Relaxed structures from a DFT study of these cases:
- bis(tert-butylimido)bis(dimethylamido)molybdenum adsorbed on a full inhibitor layer of trimethoxy(propyl)silane (bound by Si(nPr)(OMe)3 → SiC5H13O2* + CH2O* + ½ H2; 2.0 per nm²) on bare W(110)
- the reaction [CH2O]* + Mo(NtBu)2(NMe2)2 → NMe2* + [CH2O]Mo(NtBu)2(NMe2)* (Mo(NtBu)2(NMe2)2 = bis(tert-butylimido)bis(dimethylamido)molybdenum) at a full inhibitor layer of trimethoxy(propyl)silane (bound by Si(nPr)(OMe)3 → SiC5H13O2* + CH2O* + ½ H2; 2.0 per nm²) on bare W(110)
- the reaction Mo(NtBu)2(NMe2)2 → Mo(NtBu)2(NMe2)* + NMe2* (Mo(NtBu)2(NMe2)2 = bis(tert-butylimido)bis(dimethylamido)molybdenum) at a full inhibitor layer of trimethoxy(propyl)silane (bound by Si(nPr)(OMe)3 → SiC5H13O2* + CH2O* + ½ H2; 2.0 per nm²) on bare W(110)
- the reaction Mo(NtBu)2(NMe2)2 → Mo(NtBu)(NMe2)2* + NtBu* (Mo(NtBu)2(NMe2)2 = bis(tert-butylimido)bis(dimethylamido)molybdenum) at a full inhibitor layer of trimethoxy(propyl)silane (bound by Si(nPr)(OMe)3 → SiC5H13O2* + CH2O* + ½ H2; 2.0 per nm²) on bare W(110)
- bis(tert-butylimido)bis(dimethylamido)molybdenum adsorbed on a full inhibitor layer of trimethoxy(propyl)silane (bound by Si(nPr)(OMe)3 → SiC5H13O2* + CH2O* + ½ H2; 2.0 per nm²), less one molecule per cell, on bare W(110)
- the reaction Mo(NtBu)2(NMe2)2 → Mo(NtBu)2(NMe2)* + NMe2* (Mo(NtBu)2(NMe2)2 = bis(tert-butylimido)bis(dimethylamido)molybdenum) at a full inhibitor layer of trimethoxy(propyl)silane (bound by Si(nPr)(OMe)3 → SiC5H13O2* + CH2O* + ½ H2; 2.0 per nm²), less one molecule per cell, on bare W(110)
- the reaction [CH2O]* + Mo(NtBu)2(NMe2)2 → NMe2* + [CH2O]Mo(NtBu)2(NMe2)* (Mo(NtBu)2(NMe2)2 = bis(tert-butylimido)bis(dimethylamido)molybdenum) at a full inhibitor layer of trimethoxy(propyl)silane (bound by Si(nPr)(OMe)3 → SiC5H13O2* + CH2O* + ½ H2; 2.0 per nm²), less one molecule per cell, on bare W(110)
- the reaction Mo(NtBu)2(NMe2)2 → Mo(NtBu)(NMe2)2* + NtBu* (Mo(NtBu)2(NMe2)2 = bis(tert-butylimido)bis(dimethylamido)molybdenum) at a full inhibitor layer of trimethoxy(propyl)silane (bound by Si(nPr)(OMe)3 → SiC5H13O2* + CH2O* + ½ H2; 2.0 per nm²), less one molecule per cell, on bare W(110)

They can include metastable forms and reference structures, such as a clean host or a free molecule. Learned potentials proposed many of the starting structures, and made any amorphous part.

A slab (C24H60MoN4O6Si2W84), relaxed in r2SCAN+rVV10 with the first 42 atoms held:
181
Lattice="12.9382 0 0 -5.9863 11.47 0 0 0 30" pbc="T T F"
W 3.862 0.273 6
W 11.586 0.819 6
W 6.373 1.365 6
W 1.159 1.912 6
W 8.883 2.458 6
W 3.669 3.004 6
W -1.545 3.55 6
W 6.179 4.096 6
W 0.965 4.643 6
W 8.69 5.189 6
W 3.476 5.735 6
W -1.738 6.281 6
W 5.986 6.827 6
W 0.772 7.374 6
W 8.497 7.92 6
W 3.283 8.466 6
W -1.931 9.012 6
W 5.793 9.558 6
W 0.579 10.104 6
W -4.635 10.651 6
W 3.09 11.197 6
W 0 0 8.235
W 7.724 0.546 8.235
W 2.51 1.092 8.235
W 10.235 1.639 8.235
W 5.021 2.185 8.235
W -0.193 2.731 8.235
W 7.531 3.277 8.235
W 2.317 3.823 8.235
W 10.042 4.37 8.235
W 4.828 4.916 8.235
W -0.386 5.462 8.235
W 7.338 6.008 8.235
W 2.124 6.554 8.235
W -3.09 7.101 8.235
W 4.635 7.647 8.235
W -0.579 8.193 8.235
W 7.145 8.739 8.235
W 1.931 9.285 8.235
W -3.283 9.832 8.235
W 4.441 10.378 8.235
W -0.772 10.924 8.235
W 5.996 6.818 10.433
W 0.797 7.38 10.448
W -4.63 10.67 10.43
W 3.87 0.283 10.496
W 11.58 0.808 10.496
W 6.399 1.373 10.48
W 1.154 1.904 10.463
W 8.896 2.472 10.492
W 3.662 2.994 10.471
W -1.563 3.526 10.47
W 6.184 4.096 10.491
W 0.975 4.653 10.453
W 8.683 5.179 10.506
W 3.493 5.735 10.46
W -1.742 6.278 10.465
W 8.5 7.914 10.47
W 3.264 8.455 10.478
W -1.929 9.019 10.469
W 5.78 9.558 10.464
W 0.569 10.113 10.478
W 3.09 11.202 10.508
W 7.71 0.55 12.61
W -0.183 2.785 12.565
W 2.344 3.817 12.575
W 4.847 4.909 12.615
W -0.355 5.48 12.568
W -0.552 8.153 12.596
W 7.178 8.751 12.568
W -3.342 9.874 12.618
W 12.898 0.007 12.664
W 2.44 1.098 12.739
W 4.978 2.171 12.708
W 10.123 4.385 12.716
W 7.324 6.005 12.686
W 2.115 6.515 12.698
W -3.064 7.199 12.694
W 4.578 7.64 12.666
W 1.924 9.293 12.71
W 4.415 10.293 12.675
W -0.797 10.952 12.687
W 7.549 3.281 12.807
W 10.25 1.598 12.89
N 11.328 0.1 14.036
O -2.024 10.049 14.237
O 8.501 6.554 14.324
C -1.988 8.611 14.323
C 7.402 7.42 14.431
H -0.879 8.363 14.571
H 7.775 8.465 14.585
H -0.586 3.117 14.664
H -0.043 4.868 14.691
O 2.59 1.061 14.95
N -2.152 4.562 14.878
O 2.204 6.507 14.929
Si 3.425 7.737 14.879
O 2.291 9.073 14.912
N 7.409 3.116 14.998
H 6.473 1.222 15.108
Si 3.957 2.119 15.076
Mo 9.44 3.029 15.059
C -0.776 4.127 15.076
H 7.208 10.063 15.116
H 3.721 4.571 15.247
H 6.728 7.125 15.235
H -2.515 8.292 15.227
H 8.202 1.192 15.31
H 2.181 3.769 15.298
H 5.692 9.24 15.311
H 0.248 1.306 15.519
H 5.748 4.334 15.466
H 0.27 6.913 15.525
C 5.548 11.361 15.514
C 7.293 1.776 15.57
H -1.743 6.502 15.589
H -4.509 10.979 15.64
C 3.204 3.737 15.734
H 7.33 5.079 15.725
C 6.294 10.055 15.701
H 3.627 10.47 15.687
C 6.767 4.151 15.812
H 1.409 10.682 15.809
C -2.351 5.637 15.861
H 9.548 5.937 15.908
C 1.204 6.528 15.939
H 0.461 9.19 15.881
C 1.469 9.605 15.948
C 2.33 0.082 15.958
C 12.328 1.031 16.134
H -0.539 4.017 16.146
H -2.816 10.88 16.069
C 4.233 11.171 16.247
H 11.685 1.894 16.266
H 1.053 5.516 16.31
H -0.746 11.118 16.268
H 9.686 0.632 16.392
O 4.624 1.619 16.542
H 4.36 6.341 16.537
H 5.284 7.8 16.476
C 4.26 7.437 16.575
H 7.218 1.82 16.655
N 9.717 2.852 16.839
H -2.034 5.28 16.842
H 1.521 7.153 16.77
H 6.531 9.883 16.755
H 2.107 0.581 16.899
H 6.742 3.844 16.86
H 1.901 9.388 16.926
C 5.087 0.397 17.051
H -0.252 0.73 17.123
C 3.142 4.007 17.241
H 4.435 10.748 17.234
H 2.86 5.051 17.41
H 1.206 3.062 17.514
H 6.034 0.546 17.58
H 4.149 3.895 17.656
H -1.617 11.466 17.775
C 2.181 3.112 18.01
C 3.795 7.831 17.983
H 2.571 2.097 18.082
H 3.701 8.917 18.058
H 9.088 5.039 18.238
H 2.807 7.419 18.209
C 9.827 2.986 18.273
H -0.982 2.533 18.378
H -1.335 4.267 18.376
H 8.413 1.358 18.595
H 7.852 3.832 18.613
H 10.109 0.876 18.745
C -1.675 3.293 18.733
C 8.896 4.106 18.768
H 5.772 7.763 18.868
C 9.395 1.672 18.953
H 2.02 3.481 19.026
H 4.874 6.252 19.003
C 4.779 7.34 19.041
H -1.632 3.309 19.826
H 9.047 4.275 19.838
H 9.341 1.814 20.035
H 4.464 7.618 20.049

A slab (C24H60MoN4O6Si2W84), relaxed in r2SCAN+rVV10 with the first 42 atoms held:
181
Lattice="12.9382 0 0 -5.9863 11.47 0 0 0 30" pbc="T T F"
W 3.862 0.273 6
W 11.586 0.819 6
W 6.373 1.365 6
W 1.159 1.912 6
W 8.883 2.458 6
W 3.669 3.004 6
W -1.545 3.55 6
W 6.179 4.096 6
W 0.965 4.643 6
W 8.69 5.189 6
W 3.476 5.735 6
W -1.738 6.281 6
W 5.986 6.827 6
W 0.772 7.374 6
W 8.497 7.92 6
W 3.283 8.466 6
W -1.931 9.012 6
W 5.793 9.558 6
W 0.579 10.104 6
W -4.635 10.651 6
W 3.09 11.197 6
W 0 0 8.235
W 7.724 0.546 8.235
W 2.51 1.092 8.235
W 10.235 1.639 8.235
W 5.021 2.185 8.235
W -0.193 2.731 8.235
W 7.531 3.277 8.235
W 2.317 3.823 8.235
W 10.042 4.37 8.235
W 4.828 4.916 8.235
W -0.386 5.462 8.235
W 7.338 6.008 8.235
W 2.124 6.554 8.235
W -3.09 7.101 8.235
W 4.635 7.647 8.235
W -0.579 8.193 8.235
W 7.145 8.739 8.235
W 1.931 9.285 8.235
W -3.283 9.832 8.235
W 4.441 10.378 8.235
W -0.772 10.924 8.235
W 0.961 4.666 10.441
W 0.805 7.375 10.449
W 3.866 0.277 10.487
W 11.578 0.805 10.466
W 6.373 1.357 10.456
W 1.156 1.92 10.465
W 8.89 2.467 10.471
W 3.676 2.995 10.474
W -1.553 3.542 10.477
W 6.173 4.091 10.474
W 8.71 5.209 10.487
W 3.485 5.735 10.487
W -1.749 6.288 10.483
W 6.009 6.821 10.455
W 8.502 7.915 10.51
W 3.269 8.465 10.473
W -1.944 9.004 10.485
W 5.789 9.552 10.479
W 0.565 10.108 10.466
W -4.646 10.642 10.469
W 3.092 11.196 10.476
W 7.708 0.567 12.59
W -0.176 2.73 12.578
W 7.514 3.29 12.576
W -0.366 5.44 12.599
W 7.287 6.027 12.649
W -0.543 8.141 12.591
W 4.463 10.408 12.645
W -0.784 10.962 12.65
W 6.938 11.435 12.604
W 2.458 1.08 12.66
W 10.196 1.638 12.712
W 5.016 2.19 12.717
W 2.339 3.84 12.672
W 10.094 4.363 12.693
W 4.798 4.955 12.651
W 2.114 6.519 12.742
W 4.598 7.677 12.653
W 7.193 8.73 12.699
W 1.915 9.332 12.672
W -3.303 9.823 12.675
W -3.019 7.12 12.831
O -1.979 10.117 14.291
N 10.185 2.999 14.439
C -1.833 8.691 14.354
H -0.697 8.508 14.536
C 7.619 7.111 14.561
H -0.618 3.126 14.725
Si 2.981 2.757 14.816
H 8.086 2.994 14.84
Si 3.464 8.015 14.826
H 7.417 8.199 14.796
O 2.281 9.306 14.821
O 2.473 1.066 14.881
O 4.693 2.415 14.89
O 2.311 6.721 14.977
O 8.981 6.802 14.993
H 0.407 0.868 15.06
H 6.89 6.563 15.18
C -1.565 3.062 15.294
H -2.296 8.316 15.266
C 9.05 2.954 15.37
C 1.334 0.581 15.585
H -4.591 10.962 15.621
H 5.068 0.537 15.684
H 0.499 7.436 15.702
H 0.534 9.974 15.67
H 6.394 1.721 15.786
H 0.75 5.683 15.785
H 5.984 9.285 15.753
C 1.612 10.04 15.835
H 4.229 10.996 15.801
H 1.91 11.092 15.764
C 5.315 1.583 15.87
H 11.435 2.177 15.943
H -1.586 3.973 15.907
C 1.236 6.654 15.903
H 9.048 2.02 15.953
H 9.102 3.803 16.062
H 3.434 5.26 16.385
C 4.304 8.173 16.523
H 1.307 0.993 16.597
C 2.608 3.285 16.597
C 5.331 9.31 16.633
H 1.556 3.585 16.662
H 4.822 7.214 16.656
H -2.277 10.651 16.681
C 4.735 10.708 16.73
H 1.871 9.646 16.82
H 4.973 1.874 16.868
H 7.254 4.756 16.907
H 1.62 6.759 16.922
H 5.523 11.447 16.901
H 4.551 4.074 16.991
Mo 9.148 6.857 16.998
C 3.515 4.414 17.072
H 2.723 2.418 17.264
H 3.573 8.24 17.343
H -0.657 8.709 17.276
H 5.977 9.138 17.499
H -0.349 4.277 17.571
N -2.745 5.591 17.629
N -3.281 8.408 17.627
H 4.018 10.789 17.553
C -2.496 10.693 17.749
H 10.482 2.875 17.799
H 5.819 5.324 17.752
C 6.907 5.252 17.818
N 7.469 6.581 17.947
H -3.497 11.104 17.876
H -1.783 11.362 18.237
C -0.985 8.779 18.314
C -2.422 9.301 18.375
C -0.604 4.787 18.5
C 3.226 4.856 18.501
H -0.189 5.795 18.459
H 2.186 5.172 18.606
C 10.26 3.404 18.722
H 7.158 4.616 18.68
C -2.121 4.834 18.698
H 3.858 5.693 18.81
H -0.914 7.789 18.761
H -0.315 9.458 18.847
H 9.177 3.419 18.859
H 5.853 7.355 19.03
C 6.946 7.28 19.099
H 3.388 4.035 19.206
H 7.366 8.281 19.153
H -0.131 4.249 19.325
H 10.707 2.85 19.551
C -2.911 9.371 19.826
H -3.92 9.786 19.866
C -2.441 5.502 20.041
H 7.182 6.746 20.032
H -2.006 6.5 20.087
H 9.417 5.588 20.171
H -2.925 8.384 20.287
H -2.253 10.022 20.406
H -2.033 4.91 20.863

A slab (C24H60MoN4O6Si2W84), relaxed in r2SCAN+rVV10 with the first 42 atoms held:
181
Lattice="12.9382 0 0 -5.9863 11.47 0 0 0 30" pbc="T T F"
W 3.862 0.273 6
W 11.586 0.819 6
W 6.373 1.365 6
W 1.159 1.912 6
W 8.883 2.458 6
W 3.669 3.004 6
W -1.545 3.55 6
W 6.179 4.096 6
W 0.965 4.643 6
W 8.69 5.189 6
W 3.476 5.735 6
W -1.738 6.281 6
W 5.986 6.827 6
W 0.772 7.374 6
W 8.497 7.92 6
W 3.283 8.466 6
W -1.931 9.012 6
W 5.793 9.558 6
W 0.579 10.104 6
W -4.635 10.651 6
W 3.09 11.197 6
W 0 0 8.235
W 7.724 0.546 8.235
W 2.51 1.092 8.235
W 10.235 1.639 8.235
W 5.021 2.185 8.235
W -0.193 2.731 8.235
W 7.531 3.277 8.235
W 2.317 3.823 8.235
W 10.042 4.37 8.235
W 4.828 4.916 8.235
W -0.386 5.462 8.235
W 7.338 6.008 8.235
W 2.124 6.554 8.235
W -3.09 7.101 8.235
W 4.635 7.647 8.235
W -0.579 8.193 8.235
W 7.145 8.739 8.235
W 1.931 9.285 8.235
W -3.283 9.832 8.235
W 4.441 10.378 8.235
W -0.772 10.924 8.235
W 0.96 4.666 10.439
W 0.804 7.375 10.446
W 3.864 0.277 10.489
W 11.578 0.804 10.467
W 6.373 1.356 10.455
W 1.156 1.92 10.467
W 8.89 2.467 10.471
W 3.675 2.994 10.473
W -1.553 3.542 10.477
W 6.173 4.092 10.471
W 8.711 5.209 10.487
W 3.485 5.735 10.484
W -1.75 6.288 10.483
W 6.01 6.821 10.453
W 8.502 7.916 10.513
W 3.27 8.465 10.471
W -1.944 9.004 10.486
W 5.789 9.551 10.478
W 0.565 10.108 10.465
W -4.646 10.643 10.471
W 3.092 11.195 10.478
W 7.709 0.563 12.59
W -0.176 2.731 12.58
W 7.515 3.291 12.573
W 4.798 4.953 12.648
W -0.368 5.438 12.599
W 7.285 6.028 12.646
W 4.601 7.674 12.649
W -0.544 8.143 12.589
W 4.466 10.405 12.648
W 6.938 11.436 12.605
W 2.457 1.084 12.669
W 10.193 1.639 12.715
W 5.019 2.186 12.711
W 2.34 3.841 12.668
W 10.093 4.366 12.693
W 2.112 6.52 12.733
W 7.193 8.729 12.704
W 1.916 9.33 12.671
W -3.306 9.828 12.68
W -0.787 10.96 12.65
W -3.018 7.122 12.836
O -1.983 10.111 14.294
N 10.157 3.004 14.44
C -1.825 8.685 14.356
H -0.689 8.514 14.541
C 7.604 7.113 14.564
H -0.654 3.129 14.746
Si 3.025 2.79 14.812
H 8.051 2.999 14.823
Si 3.461 7.989 14.815
H 7.377 8.193 14.821
O 2.261 9.271 14.817
O 2.487 1.109 14.898
O 4.73 2.411 14.878
O 2.298 6.705 14.96
O 8.97 6.809 14.993
H 0.417 1.006 15.091
H 6.885 6.537 15.167
C 11.336 3.055 15.309
H -2.288 8.305 15.267
C 9.012 2.975 15.359
C 1.33 0.675 15.608
H 0.725 10.34 15.634
H -4.646 11.054 15.633
H 4.98 0.541 15.735
H 6.412 1.599 15.704
H 0.657 5.743 15.7
H 0.554 7.517 15.749
H 2.325 11.114 15.734
C 1.788 10.16 15.813
H 4.694 10.251 15.777
C 5.333 1.566 15.859
H 11.391 2.16 15.946
H -1.634 3.957 15.934
C 1.22 6.661 15.884
H 9.008 2.054 15.963
H 9.052 3.84 16.033
H 3.496 5.344 16.33
H 6.061 9.399 16.407
C 4.234 8.243 16.528
H 1.336 1.078 16.624
C 2.707 3.361 16.591
C 4.999 9.583 16.597
H 1.658 3.664 16.679
H 4.904 7.402 16.733
H -2.465 10.745 16.701
H 1.935 9.728 16.806
H 5.081 1.931 16.859
H 4.662 4.196 16.916
H 1.616 6.659 16.904
C 3.617 4.508 17.022
Mo 9.168 6.832 16.996
H -0.686 8.959 17.155
H 2.839 2.507 17.271
H 3.454 8.208 17.302
H -0.319 4.275 17.483
H 7.463 4.483 17.504
N -2.726 5.573 17.639
N -3.271 8.4 17.587
H 10.488 2.888 17.831
C -2.658 10.729 17.774
C 4.83 10.336 17.912
H -3.686 11.05 17.946
H 5.416 11.26 17.915
N 7.499 6.539 17.973
H 3.785 10.611 18.074
H 5.979 5.121 18.216
C 7.069 5.179 18.246
C -0.986 8.917 18.203
H -0.131 5.817 18.324
C -2.455 9.326 18.341
H -1.988 11.437 18.27
C -0.532 4.806 18.41
C 3.352 4.96 18.455
H 2.298 5.217 18.588
H -0.832 7.9 18.564
H 7.179 8.495 18.643
C -2.035 4.848 18.689
H 3.941 5.84 18.727
C 10.351 3.417 18.771
H -0.35 9.597 18.775
H 5.145 9.734 18.767
H 5.809 7.396 18.871
C 6.901 7.477 18.903
H 9.287 3.43 19.009
H 3.584 4.165 19.17
H -0.013 4.294 19.223
H 7.396 4.851 19.244
H 10.876 2.867 19.556
C -2.895 9.307 19.809
H 7.221 7.271 19.936
H -3.936 9.621 19.895
C -2.275 5.546 20.033
H -1.798 6.525 20.043
H 9.594 5.677 20.21
H -2.8 8.311 20.239
H -2.28 10.001 20.388
H -1.854 4.95 20.846
